Relaxed structures from a DFT study of one Ca atom on free-standing pristine monolayer GaSe

They can include metastable forms and reference structures, such as a clean host or a free molecule. Learned potentials proposed many of the starting structures, and made any amorphous part.

A slab (CaGa32Se32), relaxed in r2SCAN+rVV10:
65
Lattice="15.0029 0 0 -7.5014 12.9929 0 0 0 19" pbc="T T F"
Se 5.647 1.062 6.077
Se 9.353 1.062 6.078
Se -0.001 4.323 6.148
Se 7.5 4.33 6.104
Se 3.742 4.354 6.079
Se 11.257 4.354 6.08
Se -1.877 7.577 6.121
Se 1.874 7.577 6.121
Se 5.589 7.566 6.065
Se 9.412 7.566 6.065
Se -0.002 10.826 6.123
Se 7.5 10.815 6.15
Se 1.874 1.077 6.153
Se 13.126 1.077 6.153
Se -3.759 10.83 6.155
Se 3.756 10.83 6.154
Ga 5.616 5.421 7.247
Ga 9.383 5.421 7.247
Ga -0.001 2.156 7.285
Ga 3.79 2.184 7.255
Ga 7.5 2.156 7.25
Ga 11.211 2.184 7.255
Ga -1.892 5.416 7.274
Ga 1.889 5.416 7.274
Ga -3.758 8.642 7.273
Ga 3.755 8.643 7.273
Ga 7.5 8.596 7.252
Ga -0.001 8.659 7.287
Ga -5.64 11.906 7.293
Ga -1.865 11.92 7.276
Ga 1.862 11.92 7.276
Ga 5.638 11.906 7.293
Ga -0.001 2.183 9.719
Ga 3.81 2.206 9.705
Ga 7.499 2.162 9.684
Ga 11.189 2.206 9.705
Ga -1.898 5.421 9.708
Ga 1.895 5.421 9.708
Ga 5.623 5.423 9.681
Ga 9.376 5.423 9.681
Ga -3.761 8.639 9.707
Ga 3.757 8.639 9.707
Ga 7.5 8.604 9.705
Ga -0.002 8.664 9.724
Ga -5.624 11.902 9.731
Ga -1.862 11.927 9.709
Ga 1.859 11.926 9.709
Ga 5.62 11.902 9.73
Se 7.5 4.333 10.832
Se 1.863 1.081 10.911
Se 5.651 1.088 10.877
Se 9.349 1.088 10.877
Se 13.136 1.081 10.909
Se -0.001 4.341 10.868
Se 3.769 4.357 10.874
Se 11.231 4.357 10.874
Se -1.888 7.574 10.88
Se 1.884 7.574 10.88
Se 5.616 7.554 10.877
Se 9.384 7.554 10.877
Se -3.746 10.822 10.867
Se -0.002 10.841 10.882
Se 3.743 10.822 10.867
Se 7.5 10.863 10.945
Ca -0.003 0.044 12.935

A slab (CaGa32Se32), relaxed in r2SCAN+rVV10:
65
Lattice="15.0029 0 0 -7.5014 12.9929 0 0 0 19" pbc="T T F"
Se 5.538 7.529 6.019
Se 9.469 7.539 6.047
Se 9.36 1.072 6.149
Se 1.864 1.027 6.218
Se 5.62 1.068 6.18
Se 13.144 1.056 6.202
Se 0.003 4.316 6.169
Se 3.731 4.295 6.168
Se 7.501 4.327 6.155
Se 11.27 4.31 6.151
Se -1.868 7.574 6.179
Se 1.86 7.569 6.168
Se 7.523 10.727 6.172
Se -3.77 10.826 6.242
Se -0.012 10.821 6.19
Se 3.745 10.822 6.199
Ga 3.742 2.143 7.345
Ga 0.015 2.16 7.334
Ga 7.494 2.167 7.318
Ga 11.237 2.152 7.301
Ga -1.872 5.404 7.318
Ga 1.875 5.403 7.324
Ga 5.612 5.433 7.278
Ga 9.388 5.434 7.283
Ga 7.5 8.45 7.275
Ga -3.765 8.627 7.327
Ga -0.001 8.648 7.338
Ga 3.767 8.618 7.286
Ga 5.684 11.847 7.274
Ga 1.86 11.916 7.324
Ga -5.683 11.849 7.396
Ga -1.88 11.909 7.359
Ga 11.185 2.217 9.73
Ga 5.649 5.463 9.713
Ga 9.363 5.464 9.716
Ga 3.799 8.584 9.726
Ga 7.561 8.726 9.719
Ga 5.701 11.897 9.699
Ga 0.077 2.214 9.767
Ga 3.763 2.189 9.777
Ga 7.481 2.183 9.754
Ga -1.873 5.417 9.75
Ga 1.889 5.421 9.758
Ga -3.77 8.64 9.762
Ga 0.009 8.667 9.767
Ga -5.655 11.932 9.845
Ga -1.888 11.921 9.789
Ga 1.818 11.958 9.757
Se 5.63 1.095 10.941
Se 9.361 1.104 10.94
Se 13.11 1.119 10.856
Se 0.006 4.353 10.935
Se 3.779 4.365 10.899
Se 7.502 4.354 10.877
Se 11.235 4.352 10.895
Se -1.868 7.578 10.918
Se 1.9 7.589 10.917
Se 5.669 7.592 10.911
Se 9.386 7.563 10.942
Se -3.764 10.814 10.934
Se -0.001 10.835 10.945
Se 3.761 10.838 10.856
Se 1.896 1.122 10.974
Se 7.449 11.007 11.178
Ca 5.453 12.113 12.981

A slab (CaGa32Se32), relaxed in r2SCAN+rVV10:
65
Lattice="15.0029 0 0 -7.5014 12.9929 0 0 0 19" pbc="T T F"
Se 9.375 1.057 6.127
Se 7.522 4.278 6.073
Se 11.226 4.277 6.071
Se 9.375 7.547 6.108
Se -1.87 7.597 6.063
Se 5.617 7.596 6.065
Se -3.737 10.796 6.096
Se -0.001 10.801 6.126
Se 3.748 10.801 6.127
Se 7.483 10.795 6.096
Se 1.873 1.072 6.162
Se 5.618 1.058 6.152
Se 13.132 1.058 6.153
Se -0.01 4.317 6.157
Se 3.755 4.316 6.157
Se 1.874 7.541 6.166
Ga 9.375 5.369 7.249
Ga -0.005 2.158 7.292
Ga 3.752 2.157 7.29
Ga 7.509 2.15 7.277
Ga 11.24 2.151 7.278
Ga -1.936 5.428 7.255
Ga 1.872 5.374 7.306
Ga 5.68 5.426 7.256
Ga -3.742 8.631 7.253
Ga -0.021 8.639 7.279
Ga 3.768 8.639 7.279
Ga 7.49 8.631 7.253
Ga -5.628 11.858 7.261
Ga -1.88 11.869 7.28
Ga 1.873 11.886 7.29
Ga 5.627 11.869 7.281
Ga -0.021 2.134 9.726
Ga 3.769 2.133 9.725
Ga 7.516 2.151 9.712
Ga 11.234 2.151 9.712
Ga -1.93 5.393 9.707
Ga 1.873 5.382 9.747
Ga 5.68 5.394 9.707
Ga 9.376 5.372 9.683
Ga -3.74 8.612 9.687
Ga -0.027 8.63 9.713
Ga 3.774 8.63 9.713
Ga 7.488 8.613 9.687
Ga -5.627 11.783 9.704
Ga -1.88 11.858 9.713
Ga 1.874 11.874 9.727
Ga 5.628 11.858 9.714
Se 9.376 7.542 10.836
Se 1.874 1.033 10.882
Se 5.633 1.047 10.873
Se 13.117 1.048 10.873
Se 9.375 1.058 10.882
Se 7.533 4.303 10.88
Se 11.218 4.303 10.881
Se -1.89 7.554 10.883
Se 1.874 7.556 10.87
Se 5.638 7.555 10.883
Se -3.74 10.762 10.876
Se -0.013 10.787 10.885
Se 3.761 10.787 10.885
Se 7.488 10.763 10.877
Se 0.031 4.274 10.957
Se 3.721 4.276 10.95
Ca 1.88 3.121 12.937

A slab (CaGa32Se32), relaxed in r2SCAN+rVV10:
65
Lattice="15.0029 0 0 -7.5014 12.9929 0 0 0 19" pbc="T T F"
Se 5.655 1.225 6.211
Se 0.104 10.772 6.198
Se 9.409 1.097 6.396
Se 11.266 4.33 6.443
Se 3.738 4.359 6.412
Se 7.532 4.414 6.388
Se 1.865 7.569 6.43
Se -3.665 10.829 6.4
Se 3.785 10.825 6.444
Se 1.917 1.006 6.544
Se 13.152 1.048 6.458
Se -0.002 4.31 6.454
Se 5.636 7.608 6.467
Se -1.939 7.583 6.553
Se 9.413 7.653 6.592
Se 7.544 10.829 6.598
Ga -1.679 12.021 7.34
Ga 3.816 2.176 7.53
Ga 7.509 2.216 7.482
Ga -0.003 8.708 7.543
Ga 1.842 11.891 7.507
Ga 0.027 2.133 7.587
Ga 11.276 2.158 7.585
Ga -1.873 5.387 7.633
Ga 1.87 5.415 7.593
Ga 5.627 5.422 7.57
Ga 9.402 5.426 7.611
Ga 3.733 8.662 7.601
Ga 7.481 8.659 7.708
Ga 5.621 11.897 7.664
Ga -3.727 8.8 7.752
Ga -5.515 11.811 7.766
Ga -1.961 12.201 9.719
Ga 7.54 2.231 9.92
Ga -4.4 11.949 9.933
Ga 1.672 11.89 9.936
Ga -0.014 2.12 10.009
Ga 11.255 2.151 10.022
Ga 3.913 2.284 9.97
Ga 1.831 5.43 10.023
Ga 5.6 5.416 10.002
Ga 9.358 5.379 10.031
Ga -0.1 8.723 9.975
Ga 3.669 8.657 10.032
Ga -1.895 5.365 10.059
Ga 7.421 8.597 10.135
Ga 5.472 11.873 10.088
Ga -3.861 8.681 10.24
Se 2.019 1.062 11.044
Se 9.348 1.069 11.097
Se 5.734 1.198 11.145
Se -0.287 10.913 11.055
Se 13.137 1.059 11.227
Se 0.005 4.272 11.202
Se 7.481 4.335 11.16
Se 11.23 4.291 11.214
Se 3.723 4.375 11.188
Se -1.89 7.542 11.189
Se 5.511 7.516 11.213
Se 1.766 7.608 11.161
Se 3.517 10.835 11.156
Se 9.292 7.473 11.264
Se 7.083 10.644 11.383
Se -4.068 10.485 11.914
Ca -6.103 11.997 12.802

A slab (CaGa32Se32), relaxed in r2SCAN+rVV10:
65
Lattice="15.0029 0 0 -7.5014 12.9929 0 0 0 19" pbc="T T F"
Se 7.312 10.727 6.81
Se 1.82 1.06 6.94
Se 9.367 1.074 6.931
Se 3.703 4.306 6.901
Se 7.497 4.325 6.897
Se 11.219 4.311 6.94
Se 1.832 7.543 6.937
Se -1.907 7.567 6.912
Se 0.021 10.77 6.862
Se 5.618 1.098 6.975
Se -0.04 4.306 6.966
Se 5.587 7.55 6.965
Se 9.319 7.596 6.984
Se 3.709 10.802 6.962
Se 13.123 1.033 7.058
Se -3.794 10.864 7.124
Ga 3.69 2.154 8.132
Ga 7.512 2.187 8.095
Ga 11.226 2.153 8.123
Ga -1.917 5.409 8.09
Ga 1.855 5.381 8.102
Ga 5.591 5.353 8.052
Ga 9.346 5.407 8.099
Ga -3.767 8.626 8.111
Ga -0.034 8.635 8.091
Ga 3.697 8.624 8.102
Ga 7.428 8.67 8.148
Ga -1.741 11.913 8.081
Ga 1.833 11.897 8.074
Ga 0.012 2.16 8.162
Ga 5.578 11.826 8.165
Ga -6.057 11.872 8.196
Ga -4.009 12.515 9.42
Ga 11.243 2.146 10.55
Ga 7.526 2.19 10.527
Ga 5.595 5.35 10.466
Ga -1.921 5.42 10.514
Ga 1.859 5.389 10.539
Ga 9.351 5.406 10.533
Ga -3.743 8.586 10.523
Ga -0.029 8.632 10.536
Ga 3.694 8.619 10.528
Ga 1.822 11.898 10.498
Ga 0.036 2.209 10.605
Ga 3.723 2.213 10.588
Ga 7.401 8.659 10.611
Ga 5.558 11.786 10.629
Ga -1.642 11.911 10.569
Ca -6.055 11.93 11.403
Se 5.551 7.454 11.634
Se -3.563 10.758 11.604
Se 13.141 1.036 11.685
Se 5.66 1.096 11.685
Se 9.365 1.056 11.689
Se 7.479 4.337 11.687
Se 11.226 4.32 11.694
Se -0.074 4.391 11.689
Se 3.766 4.391 11.715
Se -1.892 7.544 11.712
Se 1.832 7.548 11.692
Se 9.349 7.583 11.689
Se 3.608 10.801 11.671
Se 0.077 10.76 11.775
Se 1.888 1.537 12.027
Se 6.889 10.445 12.19

A slab (CaGa32Se32), relaxed in r2SCAN+rVV10:
65
Lattice="15.0029 0 0 -7.5014 12.9929 0 0 0 19" pbc="T T F"
Se -3.561 10.689 6.914
Se -0.017 4.488 7.107
Se 3.682 10.819 7.111
Se 5.595 1.098 7.153
Se 9.367 1.101 7.17
Se 1.813 1.255 7.22
Se 7.485 4.344 7.191
Se 3.747 4.403 7.162
Se 11.259 4.353 7.201
Se -1.865 7.584 7.176
Se 1.882 7.622 7.207
Se 5.627 7.616 7.16
Se 9.384 7.572 7.2
Se 0.027 10.833 7.182
Se 7.477 10.884 7.263
Se 13.159 1.119 7.362
Ga -5.249 11.872 8.11
Ga 7.471 2.17 8.329
Ga 3.764 2.252 8.336
Ga 5.619 5.474 8.337
Ga 3.778 8.671 8.344
Ga 5.463 11.831 8.329
Ga -1.883 11.901 8.28
Ga 1.863 11.936 8.343
Ga 11.195 2.209 8.372
Ga -0.01 2.484 8.377
Ga 9.363 5.412 8.358
Ga -1.888 5.479 8.365
Ga 1.885 5.466 8.35
Ga -3.777 8.67 8.387
Ga -0.021 8.667 8.354
Ga 7.545 8.684 8.372
Ca -7.184 12.932 9.738
Ga -5.467 10.464 10.133
Ga -1.987 11.884 10.723
Ga 3.702 2.204 10.755
Ga 7.451 2.152 10.763
Ga 11.206 2.189 10.785
Ga 5.602 5.446 10.774
Ga 9.362 5.388 10.79
Ga -1.882 5.462 10.809
Ga 1.889 5.468 10.799
Ga -3.654 8.574 10.838
Ga 7.495 8.601 10.778
Ga -0.012 8.677 10.787
Ga 3.768 8.662 10.79
Ga 5.407 11.774 10.822
Ga 1.817 11.93 10.777
Ga 0.062 2.505 10.9
Se 13.156 1.088 11.803
Se 1.823 1.161 11.817
Se 7.46 10.853 11.795
Se 5.566 1.063 11.882
Se 9.342 1.093 11.944
Se 7.465 4.316 11.918
Se 3.746 4.365 11.936
Se 1.886 7.627 11.936
Se -3.748 10.769 11.943
Se -0.061 10.862 11.89
Se 11.256 4.335 11.955
Se 9.389 7.533 11.951
Se -1.794 7.553 12.042
Se 5.594 7.57 11.991
Se 3.619 10.804 12.032
Se -0.01 4.53 12.086

A slab (CaGa32Se32), relaxed in r2SCAN+rVV10:
65
Lattice="15.0029 0 0 -7.5014 12.9929 0 0 0 19" pbc="T T F"
Se 0 4.526 6.916
Se 11.266 4.33 7.049
Se -1.786 7.548 6.962
Se 9.399 7.528 7.049
Se 5.603 7.566 7.009
Se 3.626 10.799 6.969
Se 5.576 1.059 7.117
Se 9.352 1.089 7.058
Se 7.476 4.311 7.084
Se 3.756 4.361 7.064
Se 1.895 7.622 7.067
Se -3.737 10.765 7.056
Se -0.051 10.857 7.111
Se 13.166 1.084 7.2
Se 1.833 1.154 7.187
Se 7.466 10.849 7.202
Ga 0.074 2.501 8.102
Ga 7.461 2.148 8.238
Ga 3.713 2.2 8.244
Ga 11.216 2.185 8.219
Ga 5.611 5.442 8.226
Ga 9.371 5.384 8.212
Ga -1.872 5.458 8.195
Ga 1.899 5.462 8.202
Ga -3.646 8.573 8.164
Ga 7.505 8.598 8.22
Ga -0.003 8.672 8.216
Ga 3.778 8.657 8.211
Ga 5.414 11.768 8.177
Ga 1.826 11.926 8.225
Ga -1.978 11.881 8.276
Ga -5.461 10.459 8.863
Ca -7.179 12.927 9.263
Ga 11.205 2.204 10.632
Ga -0.002 2.479 10.624
Ga 9.373 5.408 10.644
Ga -1.879 5.474 10.639
Ga -3.764 8.661 10.616
Ga -0.012 8.662 10.648
Ga 7.556 8.68 10.625
Ga 3.775 2.248 10.663
Ga 7.481 2.165 10.672
Ga 1.894 5.461 10.651
Ga 5.629 5.47 10.663
Ga 3.788 8.666 10.657
Ga 5.47 11.826 10.671
Ga -1.874 11.896 10.719
Ga 1.871 11.931 10.659
Ga -5.24 11.866 10.885
Se 13.168 1.113 11.641
Se 7.485 10.879 11.735
Se 5.604 1.093 11.848
Se 9.377 1.095 11.833
Se 1.824 1.249 11.776
Se 7.494 4.339 11.81
Se 11.268 4.348 11.803
Se 3.756 4.398 11.839
Se -1.854 7.578 11.829
Se 1.892 7.616 11.794
Se 5.638 7.612 11.84
Se 9.393 7.568 11.801
Se 0.035 10.829 11.819
Se -0.007 4.481 11.896
Se 3.691 10.813 11.89
Se -3.552 10.684 12.085

A slab (CaGa32Se32), relaxed in r2SCAN+rVV10:
65
Lattice="15.0029 0 0 -7.5014 12.9929 0 0 0 19" pbc="T T F"
Ca -5.803 11.463 6.199
Se 1.409 0.993 7.084
Se 7.109 10.568 7.606
Se 12.98 1.078 7.736
Se 9.358 1.079 7.837
Se 11.193 4.348 7.783
Se -0.053 4.352 7.808
Se 5.502 7.388 7.843
Se 1.831 7.486 7.837
Se -1.936 7.629 7.796
Se 9.348 7.617 7.772
Se 0.009 10.798 7.809
Se 3.621 10.776 7.786
Se 5.767 1.135 7.855
Se 3.666 4.056 7.942
Se 7.461 4.33 7.9
Se -3.71 10.978 7.954
Ga -0.049 2.075 8.758
Ga -1.941 5.436 8.938
Ga 7.378 8.564 8.908
Ga 5.514 11.887 8.862
Ga 11.199 2.183 8.967
Ga 1.864 5.313 9.022
Ga 9.351 5.44 8.975
Ga -0.022 8.633 8.975
Ga 3.691 8.609 8.965
Ga -3.81 8.689 8.989
Ga 1.848 11.904 8.997
Ga -1.706 12.007 9.03
Ga 7.567 2.182 9.077
Ga 5.493 5.264 9.062
Ga -4.988 12.971 9.066
Ga 3.948 1.966 9.281
Ga 0.119 2.133 11.245
Ga -5.671 12.073 11.231
Ga 7.474 8.682 11.332
Ga 5.601 11.909 11.288
Ga 11.262 2.197 11.386
Ga -1.911 5.445 11.364
Ga 9.367 5.454 11.412
Ga -3.779 8.718 11.41
Ga -0.015 8.673 11.405
Ga 3.727 8.662 11.396
Ga 1.869 11.924 11.429
Ga 7.537 2.164 11.515
Ga 1.9 5.405 11.455
Ga 5.58 5.411 11.491
Ga -1.848 11.977 11.468
Ga 3.931 2.299 11.659
Se 13.197 1.093 12.403
Se -0.042 4.29 12.444
Se 7.51 10.88 12.401
Se -1.908 7.604 12.543
Se 9.344 7.634 12.538
Se 3.766 10.838 12.529
Se -3.811 10.919 12.453
Se 9.451 1.085 12.61
Se 1.907 1.173 12.597
Se 7.517 4.368 12.602
Se 11.245 4.36 12.554
Se 1.847 7.592 12.569
Se 5.628 7.627 12.551
Se 0.004 10.819 12.587
Se 5.751 1.054 12.784
Se 3.741 4.467 12.801

A slab (CaGa32Se32), relaxed in r2SCAN+rVV10:
65
Lattice="15.0029 0 0 -7.5014 12.9929 0 0 0 19" pbc="T T F"
Ca -6.78 12.496 6.178
Se 13.612 1.009 7.087
Se 5.632 1.075 7.913
Se 9.222 1.107 7.885
Se 3.797 4.345 7.866
Se 0.052 4.383 7.863
Se 9.469 7.413 7.889
Se -1.872 7.494 7.894
Se 1.93 7.638 7.867
Se 5.649 7.604 7.855
Se -3.738 10.782 7.864
Se -0.079 10.791 7.87
Se 3.7 10.983 7.871
Se 11.315 4.051 7.99
Se 7.518 4.321 7.973
Se 2.038 1.059 8.056
Se 7.539 10.712 8.076
Ga -0.079 2.12 8.818
Ga 1.93 5.463 9.02
Ga 7.598 8.491 9.04
Ga -3.727 8.592 9.045
Ga 0 8.626 9.026
Ga 3.807 8.795 9.01
Ga 1.761 11.932 9.018
Ga 4.973 12.83 8.995
Ga 7.47 2.161 9.138
Ga 3.915 2.254 9.123
Ga -1.892 5.315 9.066
Ga 9.49 5.259 9.11
Ga 5.641 5.461 9.061
Ga -1.897 11.894 9.067
Ga -5.562 11.766 9.155
Ga 11.089 1.884 9.28
Ga 5.623 12.06 11.248
Ga -0.164 2.139 11.311
Ga 1.896 5.445 11.443
Ga 3.766 8.732 11.437
Ga 3.741 2.203 11.532
Ga -1.919 5.395 11.499
Ga 5.614 5.447 11.496
Ga 9.409 5.402 11.546
Ga 7.511 8.639 11.459
Ga -3.754 8.658 11.49
Ga -0.005 8.662 11.453
Ga -5.608 11.882 11.545
Ga -1.908 11.902 11.51
Ga 1.831 11.963 11.464
Ga 7.466 2.147 11.575
Ga 11.06 2.26 11.659
Se 1.776 1.123 12.502
Se 0.016 4.292 12.51
Se 3.777 10.919 12.511
Se 7.425 10.853 12.502
Se 13.072 1.147 12.643
Se -1.865 7.576 12.622
Se 1.893 7.613 12.591
Se 5.613 7.62 12.627
Se -0.019 10.813 12.62
Se 5.557 1.065 12.696
Se 3.737 4.369 12.663
Se 7.477 4.353 12.662
Se 9.374 7.596 12.658
Se -3.751 10.802 12.698
Se 9.25 1.03 12.817
Se 11.248 4.426 12.822
